Relaxed structures from a DFT study of the Os adatom on Al-terminated CsCl-type OsAl(111)

They can include metastable forms and reference structures, such as a clean host or a free molecule. Learned potentials proposed many of the starting structures, and made any amorphous part.

A slab (Al54Os46), relaxed in r2SCAN with the first 45 atoms held:
100
Lattice="-6.359 11.0141 0 -12.718 0 0 0 0 24" pbc="T T F"
Al -12.718 2.448 6.5
Al -8.479 2.448 6.5
Al -4.239 2.448 6.5
Al -14.838 6.119 6.5
Al -10.598 6.119 6.5
Al -6.359 6.119 6.5
Al -16.957 9.79 6.5
Al -12.718 9.79 6.5
Al -8.479 9.79 6.5
Os -8.479 0 7.365
Os -4.239 0 7.365
Os 0 0 7.365
Os -10.598 3.671 7.365
Os -6.359 3.671 7.365
Os -2.12 3.671 7.365
Os -12.718 7.343 7.365
Os -8.479 7.343 7.365
Os -4.239 7.343 7.365
Al -10.598 1.224 8.231
Al -6.359 1.224 8.231
Al -2.12 1.224 8.231
Al -12.718 4.895 8.231
Al -8.479 4.895 8.231
Al -4.239 4.895 8.231
Al -14.838 8.566 8.231
Al -10.598 8.566 8.231
Al -6.359 8.566 8.231
Os -12.718 2.448 9.096
Os -8.479 2.448 9.096
Os -4.239 2.448 9.096
Os -14.838 6.119 9.096
Os -10.598 6.119 9.096
Os -6.359 6.119 9.096
Os -16.957 9.79 9.096
Os -12.718 9.79 9.096
Os -8.479 9.79 9.096
Al -8.479 0 9.961
Al -4.239 0 9.961
Al 0 0 9.961
Al -10.598 3.671 9.961
Al -6.359 3.671 9.961
Al -2.12 3.671 9.961
Al -12.718 7.343 9.961
Al -8.479 7.343 9.961
Al -4.239 7.343 9.961
Os -10.598 1.224 10.719
Os -6.361 1.227 10.833
Os -2.118 1.227 10.833
Os -12.72 4.892 10.833
Os -8.477 4.892 10.833
Os -4.239 4.895 10.797
Os -14.841 8.567 10.832
Os -10.598 8.566 10.769
Os -6.355 8.566 10.832
Al -12.704 2.439 11.706
Al -8.493 2.439 11.705
Al -4.239 2.464 11.676
Al -14.851 6.111 11.675
Al -10.598 6.139 11.667
Al -6.345 6.111 11.675
Al -16.957 9.806 11.705
Al -12.701 9.78 11.667
Al -8.496 9.78 11.667
Os -4.239 0.04 12.517
Os -14.807 3.654 12.524
Os -10.598 3.721 12.546
Os -6.39 3.654 12.524
Os -12.753 7.322 12.517
Os -8.444 7.322 12.517
Os -16.957 7.378 12.524
Os -14.795 10.989 12.547
Os -6.402 10.989 12.546
Al -10.598 1.224 13.099
Al -10.598 8.566 13.275
Al -4.239 4.895 13.356
Al -6.379 1.233 13.491
Al -2.1 1.234 13.491
Al -12.716 4.873 13.491
Al -8.481 4.873 13.491
Al -14.856 8.579 13.491
Al -6.341 8.579 13.491
Os -14.889 6.089 14.25
Os -6.307 6.089 14.25
Os -10.598 6.217 14.243
Os -12.633 9.741 14.242
Os -8.564 9.741 14.242
Os -4.239 2.507 14.25
Os -12.559 2.356 14.373
Os -8.638 2.356 14.373
Os -16.957 9.974 14.373
Al -4.239 0.12 15.079
Al -14.703 3.594 15.056
Al -6.494 3.594 15.056
Al -12.822 7.282 15.079
Al -8.375 7.282 15.079
Al -16.957 7.498 15.056
Al -10.598 3.922 15.172
Al -14.621 10.889 15.172
Al -6.576 10.889 15.172
Os -10.598 1.223 15.48

A slab (Al54Os46), relaxed in r2SCAN with the first 45 atoms held:
100
Lattice="-6.359 11.0141 0 -12.718 0 0 0 0 24" pbc="T T F"
Al -12.718 2.448 6.5
Al -8.479 2.448 6.5
Al -4.239 2.448 6.5
Al -14.838 6.119 6.5
Al -10.598 6.119 6.5
Al -6.359 6.119 6.5
Al -16.957 9.79 6.5
Al -12.718 9.79 6.5
Al -8.479 9.79 6.5
Os -8.479 0 7.365
Os -4.239 0 7.365
Os 0 0 7.365
Os -10.598 3.671 7.365
Os -6.359 3.671 7.365
Os -2.12 3.671 7.365
Os -12.718 7.343 7.365
Os -8.479 7.343 7.365
Os -4.239 7.343 7.365
Al -10.598 1.224 8.231
Al -6.359 1.224 8.231
Al -2.12 1.224 8.231
Al -12.718 4.895 8.231
Al -8.479 4.895 8.231
Al -4.239 4.895 8.231
Al -14.838 8.566 8.231
Al -10.598 8.566 8.231
Al -6.359 8.566 8.231
Os -12.718 2.448 9.096
Os -8.479 2.448 9.096
Os -4.239 2.448 9.096
Os -14.838 6.119 9.096
Os -10.598 6.119 9.096
Os -6.359 6.119 9.096
Os -16.957 9.79 9.096
Os -12.718 9.79 9.096
Os -8.479 9.79 9.096
Al -8.479 0 9.961
Al -4.239 0 9.961
Al 0 0 9.961
Al -10.598 3.671 9.961
Al -6.359 3.671 9.961
Al -2.12 3.671 9.961
Al -12.718 7.343 9.961
Al -8.479 7.343 9.961
Al -4.239 7.343 9.961
Os -10.597 1.224 10.804
Os -6.367 1.227 10.823
Os -2.116 1.222 10.834
Os -8.48 4.886 10.823
Os -4.242 4.894 10.775
Os -10.613 8.558 10.761
Os -6.359 8.571 10.834
Os -12.717 4.924 10.859
Os -14.812 8.553 10.859
Al -12.706 2.441 11.682
Al -8.49 2.441 11.68
Al -4.24 2.454 11.666
Al -14.873 6.098 11.678
Al -10.579 6.126 11.687
Al -6.354 6.115 11.666
Al -16.957 9.804 11.682
Al -12.702 9.803 11.687
Al -8.494 9.781 11.715
Os -4.255 0.026 12.547
Os -14.814 3.663 12.529
Os -10.599 3.704 12.525
Os -6.382 3.658 12.519
Os -12.744 7.328 12.536
Os -8.464 7.316 12.547
Os -16.952 7.367 12.529
Os -14.809 10.997 12.525
Os -6.383 11 12.528
Al -10.567 8.585 13.198
Al -4.237 4.896 13.297
Al -10.594 1.226 13.354
Al -6.361 1.217 13.476
Al -2.132 1.194 13.483
Al -12.719 4.837 13.502
Al -8.485 4.897 13.476
Al -14.888 8.595 13.502
Al -6.391 8.57 13.483
Os -4.246 2.527 14.233
Os -6.293 6.074 14.233
Os -12.679 2.394 14.279
Os -8.527 2.419 14.254
Os -16.984 9.851 14.279
Os -14.851 6.111 14.355
Os -10.666 6.242 14.379
Os -12.645 9.67 14.379
Os -8.599 9.721 14.38
Os -12.831 7.277 14.981
Al -4.282 0.188 15.109
Al -14.785 3.6 15.077
Al -6.452 3.618 15.083
Al -10.57 3.769 15.056
Al -8.336 7.211 15.109
Al -16.992 7.425 15.077
Al -6.494 10.936 15.091
Al -14.739 10.989 15.056
Al -10.543 8.598 15.747
